Relaxed point defects in GaAl7N8 (Cm)

Each is one defect in a periodic cell, named by the atoms that it adds and removes. Nearby atoms may have rearranged, and its site needn't be the most stable one. Unless it was free, the lattice is the bulk crystal's, which may come from another functional.

Cd in place of one Al atom (Al27CdGa4N32, charge -1), loosely relaxed in r2SCAN:
64
Lattice="-5.009 -6.2308 -5.3956 5.009 -6.2308 5.3956 -5.0095 -6.2308 5.397" pbc="T T T"
Al -4.98 -7.815 -2.716
Al -7.51 -9.371 -1.822
N -4.369 -9.362 -1.829
Al -2.493 -9.339 -1.801
N -4.42 -6.231 -1.804
Al -2.491 -6.23 -1.813
Al -2.493 -3.122 -1.801
Al -4.992 -12.461 0.005
N -1.961 -12.461 0.003
N -6.966 -9.338 -0.008
Ga -5.013 -9.341 -0.005
N -1.889 -9.315 -0.029
Al -4.973 -6.23 0.033
N -2.002 -6.231 0.017
Ga -0.048 -6.23 0.016
N -1.89 -3.146 -0.029
Al -7.512 -10.903 0.884
N -4.395 -10.931 0.92
Al -2.493 -10.866 0.88
N 0.631 -10.871 0.888
N -4.376 -7.779 0.936
Al -2.497 -7.796 0.916
N 0.616 -7.816 0.929
Al -2.496 -4.665 0.916
N 0.616 -4.645 0.929
N 0.631 -1.59 0.888
N -1.802 -14.244 2.565
N -1.802 -10.678 2.565
N -6.952 -14.035 2.672
Al -5.055 -14.032 2.688
N -6.952 -10.887 2.672
Al -5.055 -10.891 2.688
Al 0.029 -10.877 2.679
Al -5.005 -7.79 2.705
N -1.889 -7.757 2.707
Al 0.004 -7.787 2.707
N -1.889 -4.704 2.707
Al 0.004 -4.674 2.707
N -4.411 -15.571 3.589
N -4.697 -12.461 3.557
Cd -2.511 -12.461 3.6
N -4.411 -9.351 3.589
Al -2.501 -9.32 3.573
N 0.64 -9.33 3.567
N -4.385 -6.23 3.556
Al -2.489 -6.23 3.597
N 0.605 -6.23 3.599
Al 2.507 -6.231 3.595
Al -4.999 -15.566 5.39
Al -4.999 -9.356 5.39
N -1.957 -9.354 5.388
Ga -0.004 -9.351 5.391
N -1.891 -6.23 5.394
Ga 5 -6.231 5.392
N -1.804 -12.461 5.664
Al -2.491 -14.02 6.343
Al -2.49 -10.903 6.343
N 0.633 -10.913 6.331
Al -2.503 -7.789 6.28
N 0.614 -7.761 6.315
Al 2.516 -7.825 6.275
N -1.89 -14.032 8.137
N -1.89 -10.891 8.137
Al 0.003 -10.902 8.1

Cd in place of one Al atom (Al27CdGa4N32, charge +1, atomic moments summing to 1.5 μB), loosely relaxed in r2SCAN:
64
Lattice="-5.009 -6.2308 -5.3956 5.009 -6.2308 5.3956 -5.0095 -6.2308 5.397" pbc="T T T"
Al -4.949 -7.809 -2.722
Al -7.533 -9.397 -1.788
N -4.378 -9.352 -1.832
Al -2.488 -9.338 -1.797
N -4.454 -6.231 -1.797
Al -2.529 -6.231 -1.809
Al -2.488 -3.122 -1.797
N -1.955 -12.461 0.001
N -6.965 -9.337 0
Ga -5.014 -9.333 -0.006
N -1.888 -9.317 -0.02
Al -4.97 -6.231 0.046
N -1.985 -6.23 0
N -1.887 -3.144 -0.021
Ga -0.038 -6.23 0.055
Al -2.513 -10.873 0.83
Al -7.508 -10.911 0.883
N -4.399 -10.932 0.911
N 0.627 -10.873 0.895
N -4.377 -7.773 0.933
Al -2.495 -7.797 0.91
N 0.618 -7.818 0.924
Al -2.495 -4.664 0.91
N 0.618 -4.643 0.925
N 0.627 -1.588 0.895
N -1.822 -14.234 2.553
N -1.822 -10.688 2.554
Al -5.055 -14.071 2.659
N -6.945 -14.016 2.685
N -6.945 -10.906 2.685
Al -5.055 -10.851 2.659
Al 0.061 -10.883 2.674
Al -5.005 -7.783 2.707
N -1.88 -7.77 2.697
Al 0.018 -7.784 2.707
N -1.88 -4.691 2.698
Al 0.018 -4.676 2.707
N -4.413 -15.57 3.591
N -4.672 -12.461 3.551
Cd -2.463 -12.462 3.646
N -4.413 -9.353 3.591
Al -2.524 -9.294 3.608
N 0.631 -9.34 3.563
N -4.38 -6.23 3.557
Al -2.493 -6.231 3.602
N 0.607 -6.23 3.595
Al 2.508 -6.23 3.591
Al -4.996 -15.569 5.392
Al -4.996 -9.354 5.393
N -1.956 -9.354 5.396
Ga -0.005 -9.358 5.389
N -1.894 -6.23 5.391
Al 0.008 -6.23 5.386
N -1.826 -12.461 5.659
Al 2.496 -7.819 6.225
N 0.632 -10.919 6.329
Al -2.499 -7.78 6.279
N 0.61 -7.76 6.306
Al -2.495 -14.035 6.365
Al -2.495 -10.887 6.365
N -1.888 -14.035 8.143
N -1.888 -10.887 8.143
Al 0.004 -10.908 8.102
Ga -0.004 -12.461 10.782

Cd in place of one Al atom (Al27CdGa4N32, atomic moments summing to 0.7 μB), loosely relaxed in r2SCAN:
64
Lattice="-5.009 -6.2308 -5.3956 5.009 -6.2308 5.3956 -5.0095 -6.2308 5.397" pbc="T T T"
Al -4.987 -7.811 -2.723
Al -7.511 -9.384 -1.819
N -4.37 -9.349 -1.841
Al -2.486 -9.331 -1.803
N -4.452 -6.224 -1.807
Al -2.532 -6.224 -1.819
Al -2.486 -3.118 -1.803
N -1.954 -12.456 -0.002
N -6.961 -9.335 -0.009
Ga -5.009 -9.328 -0.016
N -1.886 -9.308 -0.033
Al -4.978 -6.224 0.035
N -1.986 -6.225 -0.008
Ga -0.039 -6.224 0.048
N -1.887 -3.142 -0.033
Al -7.505 -10.904 0.878
N -4.391 -10.924 0.902
Al -2.494 -10.861 0.856
N 0.631 -10.867 0.895
N -4.375 -7.765 0.928
Al -2.49 -7.792 0.91
N 0.618 -7.812 0.919
Al -2.49 -4.659 0.911
N 0.618 -4.636 0.919
N 0.631 -1.583 0.895
N -1.831 -14.235 2.563
N -1.834 -10.677 2.563
Al -5.041 -14.067 2.656
N -6.935 -14.01 2.678
N -6.935 -10.899 2.677
Al 0.022 -10.869 2.672
Al -5.041 -10.844 2.655
Al -5.002 -7.777 2.702
Al 0.008 -7.781 2.702
N -1.884 -7.75 2.698
N -1.885 -4.699 2.699
Al 0.008 -4.67 2.702
N -4.687 -12.454 3.546
N -4.407 -15.57 3.587
Cd -2.461 -12.457 3.602
N -4.408 -9.341 3.587
Al -2.503 -9.295 3.576
N 0.638 -9.333 3.556
N -4.38 -6.223 3.555
Al -2.486 -6.225 3.592
N 0.611 -6.226 3.588
Al 2.513 -6.225 3.588
Al -4.996 -15.566 5.387
Ga -0.002 -9.35 5.38
Al -4.997 -9.344 5.387
N -1.955 -9.343 5.386
N -1.888 -6.224 5.388
Al 0.019 -6.225 5.383
N -1.827 -12.455 5.66
Al -2.491 -14.027 6.347
Al -2.491 -10.883 6.347
N 0.634 -10.913 6.324
Al -2.497 -7.775 6.274
N 0.618 -7.756 6.299
Al 2.516 -7.82 6.252
N -1.886 -14.03 8.132
N -1.887 -10.881 8.133
Al 0.006 -10.902 8.098
Ga -0.004 -12.456 10.783

Cd in place of one Al atom (Al27CdGa4N32, charge +3), loosely relaxed in r2SCAN:
64
Lattice="-5.009 -6.2308 -5.3956 5.009 -6.2308 5.3956 -5.0095 -6.2308 5.397" pbc="T T T"
Al -5.014 -7.891 -2.639
Al -2.241 -3.182 -1.852
Al -7.529 -9.37 -1.796
N -4.383 -9.429 -1.819
Al -2.494 -9.377 -1.801
Al -2.436 -6.297 -1.771
N -4.272 -6.516 -1.648
N -6.965 -12.455 0.027
N -1.983 -12.461 0.009
N -1.885 -9.36 0.017
N -6.974 -9.312 0.007
Ga -5.003 -9.338 -0.011
Al -4.988 -6.294 0.048
N -1.965 -6.227 0.039
Ga -0.053 -6.108 -0.047
N -1.954 -3.119 -0.006
Al -0.033 -3.135 0.03
N 0.615 -7.615 0.81
N -4.477 -10.959 0.864
Al -2.602 -10.886 0.863
Al -2.506 -7.794 0.914
Al -2.513 -4.684 0.92
N 0.608 -4.601 0.941
Al -7.238 -10.884 0.994
N -4.383 -7.799 0.962
N 0.589 -1.589 0.958
N 1.027 -10.041 1.426
Al -0.038 -7.68 2.529
N 1.017 -9.37 2.596
N -6.891 -14.077 2.692
Al -5.024 -14.036 2.732
N -1.906 -14.041 2.711
Al -4.879 -10.94 2.703
N -2.305 -10.894 2.691
Al -5.016 -7.809 2.682
N -1.889 -7.81 2.718
N -1.912 -4.685 2.711
Al -0.018 -4.702 2.708
Cd -0.267 -11.218 2.826
N -6.759 -11.001 2.763
N -4.421 -15.608 3.623
N -4.424 -12.513 3.562
Al -2.583 -12.518 3.622
N -4.491 -9.318 3.638
Al -2.6 -9.311 3.601
N 0.57 -6.291 3.591
N -4.385 -6.247 3.572
Al -2.481 -6.232 3.608
Al 2.457 -6.241 3.57
Ga -5.145 -6.519 5.247
Al -5.033 -15.358 5.366
N -1.875 -12.433 5.374
N -1.977 -9.34 5.383
Al -0.037 -6.261 5.373
Ga -0.138 -9.373 5.725
Al -2.506 -13.95 6.268
N 0.6 -10.96 6.341
Al -2.527 -10.929 6.304
Al -2.529 -7.769 6.334
N 0.598 -7.77 6.313
Al 2.481 -7.817 6.328
N -1.902 -14.003 8.078
N -1.909 -10.935 8.096
Al -0.027 -10.926 8.149

Cd in place of one Al atom (Al27CdGa4N32, charge +2, atomic moments summing to 0.7 μB), loosely relaxed in r2SCAN:
64
Lattice="-5.009 -6.2308 -5.3956 5.009 -6.2308 5.3956 -5.0095 -6.2308 5.397" pbc="T T T"
Al -5.011 -7.892 -2.644
Al -2.311 -3.164 -1.89
Al -7.518 -9.364 -1.791
N -4.374 -9.435 -1.832
Al -2.492 -9.374 -1.8
Al -2.437 -6.292 -1.776
N -4.266 -6.547 -1.629
Ga -0.114 -0.242 -0.117
N -1.975 -12.455 0.005
N -6.97 -12.437 0.03
N -1.884 -9.353 0.013
N -6.94 -9.308 -0.007
Ga -5.001 -9.337 -0.017
Al -0.007 -9.157 0.002
N -1.956 -6.223 0.035
N -1.965 -3.116 -0.029
Al -0.042 -3.128 0.015
Al -4.986 -6.312 0.056
N 0.621 -7.621 0.812
N -4.46 -10.955 0.863
Al -2.589 -10.882 0.869
Al -2.496 -7.79 0.915
Al -2.507 -4.679 0.911
N 0.609 -4.595 0.929
Al -7.32 -10.849 0.992
N -4.369 -7.804 0.978
N 0.594 -1.592 0.954
N 0.938 -10.124 1.404
Al -0.017 -7.72 2.538
N -6.887 -14.076 2.689
Al -5.02 -14.042 2.73
N -1.907 -14.04 2.698
Al -4.892 -10.932 2.695
N -2.314 -10.898 2.697
N 0.943 -9.394 2.66
Al -5.012 -7.801 2.697
N -1.885 -7.803 2.72
N -1.904 -4.679 2.704
Al -0.008 -4.709 2.7
N -6.773 -10.988 2.751
Cd -0.268 -11.206 2.9
N -4.415 -15.606 3.631
N -4.428 -12.511 3.554
Al -2.583 -12.517 3.619
N -4.48 -9.317 3.637
Al -2.595 -9.311 3.597
N 0.573 -6.295 3.592
N -4.376 -6.231 3.584
Al -2.476 -6.225 3.607
Al 2.467 -6.245 3.566
Ga -5.052 -12.349 5.35
N -1.878 -12.442 5.378
N -1.972 -9.339 5.383
Al -0.042 -6.248 5.378
Ga -0.119 -9.376 5.681
Al -2.505 -13.975 6.279
N 0.604 -10.966 6.339
Al -2.523 -10.929 6.302
Al -2.521 -7.765 6.33
N 0.598 -7.769 6.306
Al 2.485 -7.812 6.313
N -1.876 -13.988 8.079
N -1.902 -10.931 8.095
Al -0.019 -10.918 8.145
